Relaxed structures: P42/mnm MgF2(101) on P42/mnm TiO2(101)

1 cell of MgF2(101) on 1 of TiO2(101), with [010] along [010]; the film is strained by +0.0% and −0.7% in the plane and +0.3% along its normal. The learned potential PET-MAD placed the film on the substrate, for up to three pairs of terminations. DFT then relaxed up to 6 Å on each side of the interface, with the rest of the substrate held and the rest of the film rigid, and the same atoms of each slab alone.

The interface (32 F, 16 Mg, 32 O and 16 Ti atoms), relaxed in r2SCAN+rVV10:
96
Lattice="4.5875 0 0 0 5.4581 0 0 0 53.76" pbc="T T F"
O 0.961 1.795 7.288
O 1.33 4.523 7.289
Ti 0.228 0.342 8.093
Ti 2.066 3.07 8.093
O 3.197 1.435 8.733
O 3.683 4.165 8.734
O 0.923 0.213 9.766
O 1.37 2.943 9.766
Ti 2.401 1.361 10.446
Ti 4.48 4.089 10.444
O 3.674 2.569 11.235
O 3.206 5.298 11.235
O 1.404 1.347 12.203
O 0.891 4.076 12.205
Ti 0 2.554 12.971
Ti 2.294 5.283 12.971
O 3.689 0.998 13.728
O 3.192 3.727 13.728
O 0.898 2.507 14.701
O 1.396 5.237 14.701
Ti 0 0.952 15.457
Ti 2.294 3.681 15.457
O 3.192 2.125 16.213
O 3.689 4.854 16.213
O 0.898 0.905 17.186
O 1.396 3.634 17.186
Ti 2.294 2.078 17.943
Ti 0 4.807 17.943
O 3.192 0.522 18.699
O 3.689 3.251 18.699
O 1.396 2.032 19.672
O 0.898 4.761 19.672
Ti 2.294 0.476 20.428
Ti 0 3.205 20.428
O 3.692 1.664 21.193
O 3.189 4.393 21.193
O 1.39 0.442 22.159
O 0.904 3.171 22.159
Ti 0.055 1.641 22.932
Ti 2.24 4.369 22.932
O 3.687 0.06 23.658
O 3.194 2.789 23.658
O 0.902 1.578 24.635
O 1.391 4.308 24.635
Ti 2.411 2.694 25.346
Ti 4.474 5.423 25.344
O 3.24 1.221 26.118
O 3.642 3.95 26.118
F 1.401 2.698 27.166
F 0.894 5.427 27.166
Mg 2.329 1.087 27.933
Mg 4.553 3.817 27.933
F 3.68 2.247 28.743
F 3.202 4.976 28.743
F 1.39 1.031 29.705
F 0.904 3.76 29.705
Mg 0.006 2.18 30.496
Mg 2.289 4.909 30.496
F 3.684 0.597 31.276
F 3.198 3.326 31.276
F 0.905 2.106 32.27
F 1.39 4.835 32.271
Mg 0 0.524 33.046
Mg 2.295 3.253 33.046
F 3.193 1.663 33.813
F 3.691 4.391 33.813
F 0.899 0.458 34.813
F 1.395 3.186 34.813
Mg 2.295 1.597 35.581
Mg 0 4.326 35.58
F 3.193 0.007 36.348
F 3.691 2.735 36.348
F 1.395 1.53 37.348
F 0.899 4.26 37.347
Mg 0 2.67 38.115
Mg 2.295 5.399 38.115
F 3.691 1.079 38.883
F 3.193 3.809 38.882
F 0.899 2.604 39.882
F 1.395 5.333 39.882
Mg 0 1.014 40.65
Mg 2.295 3.743 40.65
F 3.193 2.153 41.417
F 3.691 4.881 41.417
F 0.893 0.956 42.429
F 1.402 3.684 42.429
Mg 2.275 2.093 43.196
Mg 0.022 4.822 43.196
F 3.192 0.5 43.907
F 3.693 3.228 43.908
F 1.405 2.011 45.033
F 0.891 4.741 45.034
Mg 2.425 0.383 45.701
Mg 4.46 3.111 45.703
F 3.69 1.577 46.493
F 3.194 4.305 46.491

The strained slab of P42/mnm MgF2(101) alone (32 F and 16 Mg atoms), relaxed in r2SCAN+rVV10:
48
Lattice="4.5875 0 0 0 5.4581 0 0 0 33.6" pbc="T T F"
F 1.402 2.718 7.162
F 0.891 5.448 7.162
Mg 2.167 1.177 7.937
Mg 0.129 3.906 7.937
F 3.704 2.268 8.607
F 3.181 5 8.608
F 1.408 1.059 9.735
F 0.887 3.788 9.735
Mg 4.567 2.186 10.443
Mg 2.316 4.915 10.443
F 3.704 0.589 11.211
F 3.179 3.318 11.211
F 0.882 2.135 12.23
F 1.415 4.864 12.23
Mg 0.001 0.536 12.996
Mg 2.296 3.265 12.997
F 3.193 1.675 13.764
F 3.692 4.402 13.764
F 0.9 0.47 14.763
F 1.396 3.198 14.764
Mg 2.296 1.609 15.531
Mg 0.001 4.338 15.531
F 3.193 0.019 16.298
F 3.692 2.746 16.298
F 1.396 1.542 17.298
F 0.9 4.272 17.298
Mg 0.001 2.682 18.065
Mg 2.296 5.411 18.066
F 3.692 1.091 18.833
F 3.193 3.821 18.833
F 0.9 2.616 19.832
F 1.396 5.344 19.833
Mg 0.001 1.026 20.6
Mg 2.296 3.755 20.6
F 3.193 2.165 21.367
F 3.692 4.893 21.368
F 0.894 0.967 22.379
F 1.403 3.696 22.379
Mg 2.276 2.105 23.146
Mg 0.023 4.833 23.146
F 3.193 0.511 23.857
F 3.693 3.24 23.859
F 1.406 2.023 24.983
F 0.892 4.752 24.984
Mg 2.426 0.394 25.651
Mg 4.461 3.123 25.653
F 3.691 1.589 26.443
F 3.195 4.317 26.442
